Relaxed structures: amorphous SiO2/HfO2 with an oxide layer of 50% Ba and 50% Sm

Each slab has the added oxide between SiO2 below and HfO2 above. Learned potentials melted, quenched and relaxed it. DFT then relaxed only its middle, for up to 12 steps.

A slab (Ba4Hf24O106Si24Sm4), relaxed in r2SCAN:
162
Lattice="10.5 0 0 0 10.5 0 0 0 29" pbc="T T F"
O 7.549 8.555 5.069
O 9.002 6.321 5.25
O 10.416 8.448 5.205
O 5.518 10.246 5.413
O 6.22 2.295 5.6
Si 8.935 7.883 5.61
O 3.552 1.296 5.71
O 8.865 1.651 5.793
O 2.268 9.375 5.822
O 0.997 1.225 5.939
O 2.024 6.709 5.862
O 0.493 4.634 6.008
Si 5.123 1.172 6.09
O 8.237 4.099 6.06
Si 1.264 8.144 6.109
Si 6.49 9.203 6.147
Si 2.34 0.419 6.344
Si 7.66 2.62 6.312
Si 9.44 5.14 6.278
Si 1.809 5.321 6.729
Si 10.136 1.412 6.763
O 3.163 4.462 7.031
O 5.609 8.139 7.003
O 8.773 8.165 7.218
O 7.305 10.165 7.196
O 9.89 0.076 7.642
O 5.156 1.197 7.728
O 0.75 8.021 7.658
O 10.246 2.674 7.792
O 9.471 5.821 7.756
O 7.465 2.416 7.916
Si 8.641 9.618 7.92
O 2.434 0.303 7.954
O 1.423 5.681 8.282
O 5.323 3.706 8.428
Si 4.047 4.688 8.423
O 4.529 6.225 8.434
Si 0.167 6.698 8.454
Si 5.025 7.752 8.479
Si 6.013 2.256 8.625
O 3.753 8.69 8.895
Si 2.971 10.042 9.274
Si 10.073 2.405 9.482
O 6.225 7.945 9.528
O 8.553 9.405 9.486
O 3.236 4.175 9.717
O 10.17 7.32 9.881
O 3.974 0.461 10.141
O 0.719 1.33 10.105
O 8.745 1.894 10.145
O 10.457 3.887 10.091
O 6.056 1.949 10.197
O 1.925 9.618 10.469
Si 9.309 8.503 10.583
Si 5.279 0.778 10.977
Si 6.501 8.454 11.038
O 6.361 10.082 11.127
Si 0.876 0.169 11.232
Si 3.142 4.499 11.291
O 3.048 6.067 11.468
O 8.029 7.983 11.475
O 10.115 9.585 11.504
Si 0.28 4.082 11.652
O 1.868 3.683 11.906
O 5.456 7.847 12.045
O 4.419 3.898 12.111
O 0.046 5.634 12.062
O 4.952 1.277 12.463
Ba 8.086 1.636 12.518
Sm 3.224 7.87 12.534
O 1.252 0.642 12.721
O 10.052 3.155 12.738
Si 4.809 2.748 13.226
Ba 6.396 5.778 13.364
Si 0.401 6.073 13.595
O 1.215 7.477 13.598
O 6.252 3.186 13.735
O 3.635 2.545 14.328
Sm 1.217 2.599 14.262
O 4.155 6.947 14.266
O 1.329 4.982 14.355
O 9.483 6.193 14.396
Ba 10.474 9.551 14.75
O 9.451 1.508 15.141
O 6.793 6.026 15.845
Sm 2.763 6.332 15.778
O 6.385 0.999 15.905
O 8.601 8.297 16.085
O 1.759 1.228 16.2
Hf 8.705 6.428 16.211
O 1.617 8.231 16.29
Sm 4.23 1.624 16.404
Hf 8.018 1.862 16.424
O 7.858 3.799 16.569
O 2.075 4.447 16.833
Ba 6.183 8.509 17.001
Hf 6.406 4.822 17.609
O 4.462 10.224 17.595
O 5.024 3.288 17.706
O 4.704 6.215 17.65
O 10.225 10.069 17.797
O 10.187 6.518 17.853
Hf 1.085 1.204 18.025
O 0.098 3.048 18.138
Hf 0.966 8.371 18.086
O 7.616 6.376 18.156
Hf 1.144 4.892 18.414
O 8.239 1.309 18.462
O 2.871 1.775 18.727
O 2.137 6.833 18.668
O 2.003 9.876 18.927
O 7.479 3.998 19.181
O 7.825 8.604 19.398
Hf 3.907 10.24 19.428
Hf 9.073 3.048 19.538
Hf 4.15 3.132 19.53
Hf 3.932 6.443 19.468
Hf 9.018 10.153 19.454
O 2.669 4.561 19.633
Hf 8.901 6.818 19.556
O 4.668 8.345 19.866
O 10.296 8.336 19.948
O 10.308 1.261 20.043
O 5.173 4.903 20.02
O 10.08 4.906 19.988
O 5.053 1.347 20.071
O 3.825 3.101 21.665
O 9.077 3.104 21.655
O 3.826 6.598 21.664
O 9.078 6.597 21.655
O 3.83 10.098 21.663
O 9.081 10.096 21.655
O 1.105 3.092 21.857
O 6.352 3.097 21.86
O 1.105 6.592 21.859
O 6.354 6.595 21.86
O 1.108 10.093 21.854
O 6.355 10.095 21.856
Hf 5.242 1.345 22.148
Hf 10.495 1.342 22.139
Hf 10.492 4.843 22.142
Hf 5.243 8.346 22.148
Hf 10.495 8.342 22.139
Hf 5.24 4.846 22.15
Hf 2.576 3.091 23.249
Hf 7.83 3.096 23.242
Hf 2.577 6.592 23.249
Hf 7.831 6.594 23.244
Hf 2.577 10.092 23.246
Hf 7.831 10.094 23.24
O 3.873 1.345 23.62
O 9.125 1.348 23.609
O 3.871 4.846 23.623
O 9.123 4.848 23.616
O 3.873 8.344 23.62
O 9.125 8.344 23.611
O 1.431 1.34 23.67
O 6.686 1.345 23.67
O 1.43 4.84 23.672
O 6.683 4.845 23.673
O 1.431 8.344 23.67
O 6.685 8.347 23.671

A slab (Ba4Hf24O106Si24Sm4), relaxed in r2SCAN:
162
Lattice="10.5 0 0 0 10.5 0 0 0 30" pbc="T T F"
O 5.884 4.93 5.431
O 6.747 2.186 5.517
O 7.482 9.965 5.583
O 4.007 6.961 5.716
O 6.456 7.503 5.729
O 4.28 2.982 5.88
O 2.08 8.963 5.923
O 2.395 1.121 5.999
Si 5.82 3.424 6.087
O 1.711 3.65 6.083
O 1.597 6.34 6.053
Si 5.43 6.338 6.159
Si 7.099 0.85 6.384
Si 2.645 7.499 6.405
O 8.898 7.745 6.442
Si 7.484 8.54 6.395
Si 2.865 2.581 6.52
O 9.919 5.189 6.502
Si 1.023 4.974 6.694
Si 1.762 10.338 6.754
O 0.201 0.15 7.083
O 5.765 0.5 7.283
Si 9.241 6.435 7.332
O 8.332 1.097 7.404
O 6.34 3.605 7.628
O 5.428 6.012 7.774
O 7.07 8.876 7.943
O 7.943 5.783 8.023
O 2.886 7.628 8.01
O 3.097 2.569 8.119
Si 9.657 0.679 8.214
O 2.472 10.2 8.198
O 1.308 4.886 8.296
Si 6.574 5.019 8.411
O 10.321 6.966 8.453
Si 6.027 9.979 8.534
Si 3.154 8.936 8.931
O 10.076 2.051 9.008
O 4.735 9.194 9.062
Si 0.445 5.755 9.339
O 9.607 9.958 9.266
Si 3.036 2.709 9.729
O 6.66 0.17 9.846
O 9.917 4.599 9.872
O 6.66 4.879 10.007
Si 10.479 3.084 10.145
O 3.889 3.997 10.179
O 1.56 3 10.318
O 3.549 1.341 10.447
O 2.434 8.792 10.352
O 1.319 6.308 10.528
O 4.3 6.595 10.782
Si 9.426 9.533 10.83
O 6.781 2.482 11.045
Ba 6.315 7.91 11.122
O 8.943 8.079 11.175
Si 4.066 5.154 11.31
Si 6.72 4.04 11.416
O 8.468 0.209 11.455
Si 6.88 0.881 11.488
O 9.896 2.832 11.656
O 0.36 9.876 11.672
Si 1.804 9.098 11.787
O 5.363 0.168 11.927
Si 3.882 0.879 11.987
Si 1.437 6.139 12.121
O 5.376 4.57 12.203
O 8.022 4.583 12.278
O 2.758 5.206 12.386
O 2.846 10.125 12.515
O 0.06 5.393 12.626
O 1.575 7.695 12.647
Si 9.542 4.087 12.69
O 3.661 2.003 13.072
O 7.193 1.141 13.172
Sm 9.518 1.038 13.55
O 6.399 8.307 13.599
O 9.621 3.383 14.106
Ba 8.811 7.177 14.228
Hf 6.662 10.036 14.4
O 8.653 9.762 14.598
Ba 3.859 4.415 14.794
Sm 2.831 0.837 14.967
O 0.599 0.911 15.051
O 5.21 0.698 15.324
O 1.322 5.2 15.431
O 2.616 2.716 15.901
Sm 0.436 3.152 16.098
O 7.505 6.162 16.176
O 6.563 9.294 16.355
O 3.617 6.517 16.486
O 8.835 1.824 16.586
O 10.186 7.045 16.805
Hf 1.706 6.287 16.991
Sm 5.686 7.306 17.009
O 3.268 10.405 16.971
Ba 9.678 9.923 17.066
Hf 5.296 0.074 17.234
O 9.527 4.173 17.689
Hf 8.734 6.016 17.73
Hf 8.22 2.669 18.19
O 1.697 4.752 18.244
O 4.765 8.911 18.342
O 6.563 1.227 18.379
O 7.454 7.57 18.471
O 1.763 7.975 18.538
O 1.196 0.44 18.565
O 7.059 4.433 18.563
Hf 2.854 9.748 18.828
O 9.287 1.697 19.521
O 4.174 0.615 19.634
O 9.603 6.698 19.689
O 4.188 4.442 19.813
Hf 2.254 4.338 20.057
O 9.7 9.281 20.134
Hf 0.352 0.822 20.288
Hf 5.956 0.805 20.319
Hf 6.072 4.494 20.285
Hf 0.696 7.798 20.259
Hf 8.034 7.94 20.267
O 1.578 2.533 20.71
O 6.726 2.64 20.766
O 1.771 6.115 20.82
O 7.01 6.186 20.838
O 1.775 9.591 20.754
O 6.968 9.641 20.767
O 0.412 0.87 22.454
O 5.663 0.867 22.456
O 0.408 4.357 22.464
O 5.659 4.357 22.458
O 0.41 7.856 22.453
O 5.661 7.857 22.451
O 2.936 0.86 22.645
O 2.932 7.854 22.642
O 8.184 7.862 22.649
O 8.187 0.863 22.652
O 2.933 4.356 22.658
O 8.184 4.36 22.661
Hf 1.817 2.607 22.944
Hf 7.068 2.611 22.946
Hf 1.816 6.104 22.943
Hf 7.069 6.11 22.941
Hf 1.821 9.608 22.931
Hf 7.071 9.612 22.939
Hf 4.402 0.857 24.035
Hf 9.656 0.861 24.039
Hf 4.404 4.355 24.041
Hf 9.652 4.359 24.047
Hf 4.401 7.854 24.03
Hf 9.652 7.86 24.036
O 0.444 2.607 24.418
O 5.692 2.609 24.415
O 0.443 6.112 24.415
O 5.692 6.109 24.407
O 0.444 9.612 24.398
O 5.692 9.608 24.403
O 3.253 2.603 24.47
O 8.505 2.61 24.474
O 3.254 6.11 24.467
O 8.503 6.115 24.469
O 3.254 9.605 24.456
O 8.505 9.611 24.467

A slab (Ba4Hf24O106Si24Sm4), relaxed in r2SCAN:
162
Lattice="10.5 0 0 0 10.5 0 0 0 29" pbc="T T F"
O 0.84 8.941 5.082
O 9.098 7.178 5.325
O 3.725 9.862 5.345
O 5.346 7.885 5.401
O 6.382 10.398 5.536
O 1.665 0.791 5.649
O 8.989 4.465 5.587
O 8.192 1.866 5.742
O 2.261 3.598 5.814
O 4.191 5.452 5.778
O 6.791 5.821 5.802
Si 2.143 9.735 5.786
Si 9.937 8.491 5.861
Si 5.168 9.394 5.969
O 8.937 9.77 5.951
Si 8.383 5.905 6.071
Si 7.77 0.373 6.25
Si 5.375 6.476 6.2
Si 1.586 2.216 6.411
Si 9.028 3.075 6.439
O 0.037 2.566 6.617
Si 2.922 4.879 6.605
O 1.899 6.135 6.844
O 2.336 8.826 7.148
O 10.449 7.977 7.316
Si 1.474 7.513 7.624
O 5.347 9.317 7.598
O 8.534 5.994 7.696
O 7.542 0.557 7.845
O 2.355 1.893 7.798
O 5.153 6.781 7.797
O 8.458 3.424 7.937
O 3.437 4.273 8.036
Si 5.214 8.133 8.712
Si 8.52 4.809 8.807
Si 2.932 2.97 8.851
O 1.63 7.258 9.203
Si 8.008 0.625 9.402
O 9.506 10.448 9.373
O 3.888 8.479 9.553
O 7.183 4.923 9.659
O 1.582 3.188 9.785
O 9.808 4.957 9.787
O 4.083 2.688 9.949
O 6.309 7.884 9.87
O 1.645 9.766 10.032
O 7.892 2.091 10.127
Si 2.419 8.281 10.209
Si 0.157 10.217 10.488
O 7 0.015 10.572
O 0.244 1.186 11.229
Si 1.229 2.468 11.182
Si 6.929 4.585 11.2
Si 6.792 1.56 11.38
Si 9.889 4.93 11.383
Si 6.6 7.365 11.361
O 8.204 7.375 11.435
O 6.178 3.22 11.468
O 10.186 9.037 11.471
Si 4.175 2.579 11.624
O 6.083 5.853 11.71
O 2.503 7.8 11.706
O 5.135 1.232 11.865
O 2.578 1.93 11.885
O 0.37 3.712 11.948
O 8.411 4.521 11.985
O 10.396 6.318 12.068
Si 9.559 7.766 12.223
O 5.991 8.146 12.647
O 4.043 3.741 12.729
O 7.681 1.546 12.758
Ba 3.373 9.93 13.059
Ba 2.345 5.662 13.406
O 9.285 8.252 13.709
Sm 9.266 2.996 13.918
Sm 7.84 10.208 14.074
Si 5.562 7.834 14.23
O 4.066 7.263 14.446
O 1.295 9.685 14.447
O 5.769 9.364 14.7
O 0.679 3.772 14.932
O 9.431 1.154 15.014
Ba 5.296 3.135 15.043
O 3.908 0.93 15.242
O 0.399 6.654 15.313
O 6.365 6.869 15.268
O 8.558 4.303 15.549
Hf 0.137 8.635 15.49
O 6.668 1.026 15.634
Ba 1.576 1.364 15.995
O 8.766 9.233 16.003
Hf 10.342 5 16.222
O 3.439 4.95 16.346
Hf 5.096 10.459 16.504
Hf 4.507 6.67 16.587
O 4.429 8.595 16.882
Sm 8.38 1.046 17.052
Sm 7.623 7.646 17.108
O 0.716 9.485 17.311
O 6.122 5.915 17.737
O 8.951 5.924 17.735
O 6.821 9.742 17.749
O 9.543 2.927 17.837
O 6.787 2.755 17.858
O 0.918 5.751 17.884
O 4.522 1.242 18.008
O 1.698 2.954 17.977
Hf 2.651 4.685 18.281
Hf 8.022 4.264 18.411
O 3.715 6.516 18.521
O 9.135 0.194 19.061
O 9.17 8.122 19.143
Hf 0.333 9.564 19.235
Hf 5.437 2.369 19.271
O 4.284 4.087 19.324
Hf 0.353 2.79 19.45
Hf 10.303 6.292 19.498
Hf 5.303 6.012 19.616
Hf 7.53 9.586 19.595
O 9.44 4.419 19.833
O 1.06 0.891 19.896
O 6.677 4.437 19.948
O 6.485 7.748 19.895
O 6.571 0.835 20.017
O 1.435 4.458 20.017
O 1.106 7.805 19.971
O 2.913 2.6 21.623
O 8.161 2.611 21.615
O 2.914 6.106 21.622
O 8.164 6.097 21.615
O 2.911 9.602 21.623
O 8.159 9.599 21.614
O 0.387 2.604 21.809
O 5.635 2.604 21.809
O 0.39 6.105 21.814
O 5.638 6.103 21.807
O 0.385 9.604 21.809
O 5.633 9.604 21.81
Hf 1.504 0.854 22.105
Hf 6.75 0.854 22.098
Hf 1.507 4.354 22.105
Hf 6.758 4.353 22.1
Hf 1.506 7.855 22.107
Hf 6.753 7.854 22.097
Hf 4.172 2.602 23.205
Hf 9.419 2.603 23.199
Hf 4.175 6.102 23.203
Hf 9.419 6.101 23.201
Hf 4.169 9.602 23.206
Hf 9.417 9.602 23.198
O 0.068 0.853 23.627
O 2.878 0.852 23.577
O 5.321 0.853 23.63
O 8.127 0.855 23.563
O 0.072 4.351 23.629
O 2.883 4.355 23.575
O 5.325 4.353 23.628
O 8.13 4.355 23.576
O 0.069 7.855 23.63
O 2.881 7.855 23.578
O 5.323 7.852 23.626
O 8.129 7.851 23.567

A slab (Ba4Hf24O106Si24Sm4), relaxed in r2SCAN:
162
Lattice="10.5 0 0 0 10.5 0 0 0 30" pbc="T T F"
O 9.739 0.756 5.433
O 1.187 9.284 5.563
O 8.251 6.157 5.845
O 9.006 8.667 5.761
O 8.738 3.546 5.86
Si 10.173 9.781 6.019
O 2.245 6.961 6.22
O 3.973 8.956 6.162
O 6.047 0.08 6.278
Si 9.345 2.083 6.344
O 5.645 2.652 6.37
O 3.972 4.904 6.369
O 6.487 8.022 6.431
Si 2.411 8.58 6.435
Si 8.047 7.609 6.558
Si 8.325 4.835 6.782
Si 5.438 9.182 6.838
O 3.032 2.526 6.888
O 0.265 2.458 7.01
Si 4.377 3.445 7.001
Si 6.451 1.424 7.082
Si 2.793 5.747 7.148
O 8.058 1.578 7.204
Si 1.647 2.975 7.642
O 1.712 4.614 7.62
O 6.914 4.845 7.629
O 10.213 9.863 7.64
O 9.506 5.06 7.894
O 2.159 9.079 7.971
O 8.411 7.379 8.167
O 3.34 6.514 8.461
O 5.422 9.258 8.481
O 5.941 1.275 8.615
O 4.755 3.789 8.562
O 0.404 7.352 8.564
Si 0.667 8.96 8.584
Si 9.608 6.411 8.793
Si 6.05 4.673 9.01
O 1.731 2.239 9.072
Si 4.554 7.486 9.082
O 5.723 6.36 9.274
O 0.502 9.394 10.09
Si 5.788 0.818 10.166
O 4.305 0.173 10.394
O 6.66 4.301 10.428
O 9.702 6.069 10.364
O 3.947 8.063 10.435
Si 1.25 2.499 10.619
O 7.066 10.453 10.599
O 0.081 3.638 10.822
O 5.704 2.098 11.18
Ba 7.61 8.052 11.229
O 0.616 1.153 11.252
Si 3.902 9.438 11.332
O 2.542 2.893 11.476
Si 0.152 5.176 11.487
O 1.819 5.394 11.54
Si 0.863 10.051 11.532
Si 5.899 3.597 11.766
O 2.4 9.664 11.9
O 4.481 4.431 12.034
Si 2.852 4.288 12.252
Ba 8.369 1.181 12.4
O 5.024 9.177 12.437
O 10.262 9.606 12.572
O 9.939 5.516 12.846
O 6.954 3.533 12.944
O 7.532 9.374 13.343
O 2.367 4.229 13.802
Si 5.971 9.302 13.799
O 5.618 0.225 14.494
O 2.846 1.749 14.452
O 5.691 7.877 14.506
Ba 8.439 4.609 14.755
Ba 10.186 8.4 14.826
Si 2.01 3.031 14.883
O 0.385 2.685 15.009
O 8.329 7.01 15.647
Sm 3.814 0.576 15.985
O 9.244 0.032 16.17
O 6.103 5.176 16.18
Sm 7.084 0.801 16.295
Hf 6.465 7.241 16.252
O 2.374 3.496 16.427
O 1.616 0.497 16.717
Hf 10.423 1.558 16.682
O 5.35 2.26 16.71
O 2.705 8.773 16.689
O 6.041 9.353 16.672
O 8.58 2.761 16.935
O 2.129 6.174 17.176
O 4.689 7.069 17.43
Si 3.119 7.391 17.426
Hf 5.534 3.987 17.639
Hf 1.888 4.384 18.141
O 0.352 2.906 18.262
O 7.216 7.582 18.292
O 10.488 5.396 18.401
Hf 1.823 9.784 18.41
O 3.695 0.343 18.472
O 7.213 0.335 18.53
O 0.061 0.424 18.605
Hf 9.05 3.945 18.612
O 3.869 4.701 18.59
O 7.214 4.769 18.562
Sm 8.905 9.209 18.707
O 0.496 8.231 18.814
Sm 5.352 9.124 18.764
O 3.088 7.951 19.044
O 5.534 2.476 19.517
O 2.196 2.652 19.81
O 8.93 2.466 19.943
Hf 7.196 6.375 19.961
Hf 0.091 6.616 20.031
Hf 3.865 1.521 20.108
Hf 0.396 1.65 20.142
Hf 3.953 6.205 20.081
Hf 7.2 1.358 20.204
O 1.949 5.562 20.347
O 5.503 7.477 20.275
O 8.859 7.557 20.262
O 1.923 0.114 20.407
O 9.024 5.103 20.444
O 8.865 0 20.549
O 5.532 5.06 20.538
O 5.468 0.126 20.552
O 0.212 3.423 22.075
O 3.737 3.424 22.077
O 7.225 3.421 22.08
O 0.227 8.674 22.073
O 3.747 8.675 22.07
O 7.237 8.673 22.075
O 0.228 0.701 22.266
O 3.733 0.703 22.264
O 7.231 0.703 22.272
O 0.23 5.949 22.273
O 3.735 5.95 22.273
O 7.231 5.952 22.279
Hf 1.98 4.843 22.557
Hf 5.483 4.838 22.566
Hf 8.977 4.837 22.563
Hf 1.981 10.092 22.55
Hf 5.484 10.088 22.554
Hf 8.979 10.088 22.556
Hf 0.224 2.175 23.657
Hf 3.729 2.174 23.658
Hf 7.227 2.174 23.665
Hf 0.233 7.426 23.659
Hf 3.738 7.428 23.658
Hf 7.236 7.428 23.665
O 1.972 3.473 24.024
O 5.477 3.471 24.043
O 8.971 3.471 24.041
O 1.988 8.726 24.022
O 5.488 8.725 24.033
O 8.984 8.724 24.035
O 1.978 1.034 24.075
O 5.475 1.028 24.081
O 8.98 1.028 24.083
O 1.984 6.287 24.081
O 5.482 6.283 24.09
O 8.986 6.281 24.087

A slab (Ba4Hf24O106Si24Sm4), relaxed in r2SCAN:
162
Lattice="10.5 0 0 0 10.5 0 0 0 29" pbc="T T F"
O 8.508 2.124 5.145
O 0.157 7.94 5.113
O 2.84 7.321 5.196
O 8 7.351 5.156
O 0.565 1.267 5.3
O 2.162 9.77 5.31
O 5.884 2.443 5.385
O 5.411 6.386 5.36
O 3.276 1.653 5.516
O 7.429 4.682 5.514
O 9.048 9.944 5.511
Si 1.643 8.293 5.693
Si 9.534 1 5.778
Si 7.337 3.072 5.819
Si 6.974 6.236 5.832
Si 9.2 8.319 5.762
Si 1.981 0.748 5.925
Si 3.934 6.487 6.055
Si 4.66 1.943 6.335
O 3.195 5.057 6.28
O 4.979 0.571 7.15
O 1.437 8.235 7.29
O 9.583 1.3 7.382
O 7.467 2.858 7.427
O 4.41 3.12 7.424
O 7.012 6.582 7.433
O 9.196 7.953 7.365
O 4.149 7.168 7.496
O 1.915 0.639 7.571
Si 3.121 4.091 7.568
O 1.792 3.168 7.7
O 7.395 0.229 7.997
Si 8.22 1.629 8.185
Si 5.835 0.018 8.403
Si 8.152 7.243 8.393
Si 1.863 1.843 8.662
O 5.282 9.069 8.841
O 3.241 4.935 8.937
Si 1.401 7.973 8.916
Si 4.39 7.711 8.955
O 8.831 5.951 9.057
O 0.87 6.487 9.301
O 2.926 8.182 9.514
O 7.702 8.276 9.528
O 5.638 1.114 9.587
O 0.592 1.646 9.583
O 3.156 1.914 9.659
O 8.564 2.116 9.698
O 10.433 4.105 9.834
O 4.962 6.556 9.949
O 0.522 8.95 9.876
O 5.241 3.724 9.979
Si 10.127 5.68 9.965
Si 10.026 2.627 10.246
Si 4.272 5.052 10.206
Si 4.662 2.221 10.253
Si 7.59 8.695 11.122
Si 0.119 9.335 11.42
O 9.758 6.005 11.495
O 9.007 9.505 11.457
O 6.418 9.687 11.494
O 0.923 0.214 11.73
O 3.644 4.883 11.652
O 4.713 1.913 11.84
O 9.998 2.419 11.845
O 7.477 7.291 11.926
Ba 3.88 9.635 11.928
Ba 7.421 1.658 12.408
Si 8.515 6.184 12.574
O 0.622 8.376 12.612
Si 0.468 1.426 12.761
O 7.673 4.935 13.057
O 1.818 2.131 13.225
Sm 3.639 3.369 13.301
O 9.155 7.043 13.823
O 10.092 0.78 13.915
Si 0.199 7.585 14.029
O 1.221 6.391 14.142
O 4.082 9.535 14.297
O 7.217 0.849 14.664
Ba 6.09 6.3 14.826
O 3.964 4.83 14.86
Ba 1.976 0.253 15.337
O 0.174 8.574 15.331
Sm 5.494 0.002 15.645
Sm 8.907 10.246 15.562
O 4.021 1.939 15.718
Sm 1.933 5.093 15.714
O 0.627 3.282 15.917
O 7.242 8.673 15.941
O 9.101 1.433 17.416
O 2.163 6.69 17.455
O 5.565 6.782 17.506
O 5.895 1.389 17.565
O 2.041 1.461 17.587
Hf 3.972 2.577 17.62
O 5.726 3.921 17.618
O 9.154 6.819 17.567
O 2.18 9.234 17.646
O 2.394 3.979 17.703
O 9.04 3.99 17.741
O 5.359 9.316 17.674
O 9.256 9.315 17.678
Hf 0.36 2.768 17.756
Hf 7.407 7.972 17.841
Hf 0.395 7.951 17.905
Hf 7.433 2.716 18.076
Hf 3.854 7.939 18.088
Hf 5.62 5.301 19.135
Hf 2.115 0.147 19.167
Hf 5.67 0.121 19.207
Hf 9.193 0.151 19.198
O 3.932 1.216 19.197
Hf 2.194 5.285 19.221
Hf 9.15 5.409 19.15
O 7.357 6.444 19.301
O 0.444 6.508 19.326
O 0.353 1.236 19.39
O 7.472 1.272 19.505
O 0.454 3.991 19.541
O 3.886 6.503 19.453
O 7.356 9.21 19.516
O 3.966 3.975 19.648
O 0.426 9.183 19.595
O 7.348 3.957 19.669
O 3.86 9.207 19.685
O 2.157 5.106 21.3
O 5.654 5.113 21.297
O 9.155 5.107 21.295
O 2.158 10.355 21.299
O 5.655 10.362 21.295
O 9.152 10.358 21.296
O 2.155 2.577 21.491
O 5.654 2.585 21.49
O 9.156 2.58 21.491
O 2.154 7.827 21.493
O 5.655 7.835 21.496
O 9.155 7.83 21.486
Hf 0.406 3.694 21.781
Hf 3.904 3.698 21.781
Hf 7.405 3.699 21.778
Hf 0.405 8.944 21.778
Hf 3.903 8.947 21.783
Hf 7.405 8.949 21.779
Hf 2.154 1.108 22.883
Hf 5.654 1.112 22.88
Hf 9.153 1.109 22.881
Hf 2.154 6.358 22.884
Hf 5.654 6.361 22.884
Hf 9.154 6.36 22.878
O 0.403 10.314 23.25
O 0.404 2.256 23.31
O 3.904 2.257 23.307
O 7.403 2.259 23.305
O 0.404 5.064 23.252
O 3.906 5.066 23.256
O 7.405 5.066 23.252
O 0.402 7.506 23.307
O 3.902 7.507 23.311
O 7.408 7.509 23.306
O 3.906 10.316 23.256
O 7.405 10.316 23.254

A slab (Ba4Hf24O106Si24Sm4), relaxed in r2SCAN:
162
Lattice="10.5 0 0 0 10.5 0 0 0 30" pbc="T T F"
O 2.934 7.616 5.267
O 2.021 5.082 5.421
O 2.283 10.496 5.636
O 10.009 3.853 5.786
O 4.697 5.555 5.825
O 1.854 2.555 6.041
O 7.084 4.106 6.042
Si 3.159 6.142 5.951
Si 2.674 8.983 6.149
Si 1.091 3.98 6.219
O 6.705 0.15 6.4
Si 2.622 1.268 6.619
O 4.266 1.364 6.607
Si 8.585 3.684 6.633
O 9.384 10.019 6.596
Si 6.032 5.204 6.715
O 4.204 9.258 6.727
Si 5.177 0.056 7.006
O 8.49 2.088 6.976
O 6.965 6.523 6.969
O 1.292 8.655 6.981
Si 8.154 0.487 7.127
O 9.471 7.399 7.199
Si 10.236 8.835 7.392
O 2.877 6.383 7.538
O 1.141 4.42 7.786
O 8.774 4.814 7.813
Si 8.352 6.4 7.832
O 2.164 1.002 8.179
O 5.543 4.683 8.189
Si 2.068 5.465 8.602
O 5.476 10.496 8.569
O 8.065 0.122 8.705
O 10.206 9.215 8.973
O 3.2 4.54 9.384
O 8.07 6.686 9.362
O 5.358 2.671 9.539
Si 4.781 4.204 9.517
Si 2.468 0.316 9.644
O 1.111 6.251 9.611
O 2.707 9.203 9.738
Si 8.998 9.96 9.826
Si 5.318 1.041 9.868
O 3.772 0.958 10.349
O 1.321 0.812 10.621
O 4.4 7.307 10.691
Si 8.29 7.264 10.833
O 8.223 8.879 10.753
O 9.323 0.643 10.858
O 5.399 4.923 10.853
O 6.383 0.782 10.999
Si 3.203 8.37 11.098
Ba 7.697 3.06 11.245
Si 0.822 6.436 11.214
O 9.736 6.832 11.396
Si 0.141 1.169 11.679
O 10.352 2.782 11.7
Si 5.351 6.37 11.684
O 6.996 6.817 11.684
O 1.86 7.595 11.668
O 1.06 5.106 12.033
O 3.759 9.339 12.23
Si 0.812 3.667 12.806
O 2.185 2.88 12.909
O 0.479 0.475 13.043
Ba 6.353 9.576 12.975
Sm 2.79 0.755 13.131
O 4.958 6.551 13.193
O 6.635 3.459 13.352
O 4.938 1.339 13.869
O 10.405 3.832 14.095
Si 5.543 2.794 14.297
O 4.399 3.915 14.693
O 3.053 10.302 15.08
Ba 7.109 5.454 15.218
O 8.173 7.998 15.203
Ba 3.339 7.373 15.265
O 6.35 9.947 15.617
O 6.098 2.402 15.775
O 2.284 4.778 16.015
Hf 4.743 0.623 16.118
Si 3.536 3.775 16.102
O 0.827 8.441 16.202
Si 6.99 8.571 16.221
Sm 0.215 3.802 16.302
O 9.537 5.708 16.258
O 5.831 7.469 16.269
O 3.2 2.187 16.372
Hf 9.672 7.564 16.644
Sm 1.582 10.452 16.855
O 8.441 2.694 16.97
O 0.399 1.752 17.28
O 4.507 4.321 17.325
O 3.827 9.659 17.34
O 8.029 8.809 17.521
Hf 6.613 2.981 17.764
O 5.292 1.345 17.908
O 7.27 4.874 18.052
Hf 9.321 1.963 18.636
O 9.9 7.116 18.686
O 2.309 7.049 18.805
O 2.235 3.761 18.949
O 10.033 3.883 18.95
Hf 3.693 5.284 19.048
O 9.811 0.017 19.07
Hf 3.618 8.739 19.105
Sm 3.601 1.915 19.211
O 4.813 7.009 19.226
O 2.151 10.379 19.221
O 7.462 2.123 19.314
Hf 8.607 5.396 19.366
Hf 8.824 8.792 19.505
O 7.602 7.143 19.659
O 4.979 3.971 19.87
O 5.188 9.509 20.116
Hf 0.951 3.734 20.534
Hf 1.193 7.065 20.537
Hf 0.705 0.224 20.734
Hf 6.028 7.617 20.747
O 0.069 8.728 20.656
O 2.524 5.348 20.842
O 10.025 1.969 20.853
O 2.035 1.934 20.951
O 10.325 5.499 20.958
O 2.87 8.4 21.005
O 7.618 9.4 20.996
O 7.724 4.715 21.057
O 4.682 1.68 21.154
Hf 5.884 3.875 21.692
Hf 5.94 0.205 21.803
O 5.095 5.963 21.836
O 6.929 2.203 22.187
O 7.459 7.125 22.28
O 5.429 8.612 22.478
O 1.902 10.421 22.476
O 1.538 3.776 22.602
O 1.756 7.036 22.616
O 9.913 10.396 22.6
Hf 3.114 1.784 22.738
Hf 8.72 1.642 22.891
O 4.162 3.603 22.891
Hf 3.056 5.397 22.916
Hf 8.753 5.464 22.856
O 9.799 7.255 22.854
Hf 3.345 8.821 22.925
O 9.408 3.56 23.095
O 4.341 0.245 23.163
O 7.412 0.057 23.259
Hf 8.415 8.764 23.261
O 6.843 4.977 23.636
Hf 5.97 6.841 23.715
O 3.975 6.988 23.976
Hf 0.721 10.494 24.189
Hf 0.545 3.609 24.296
Hf 0.659 7.147 24.315
O 1.933 1.826 24.401
O 9.929 1.644 24.583
O 1.925 5.252 24.624
O 9.949 5.435 24.636
O 2.014 8.872 24.555
O 7.245 7.968 24.666
O 9.987 8.905 24.74
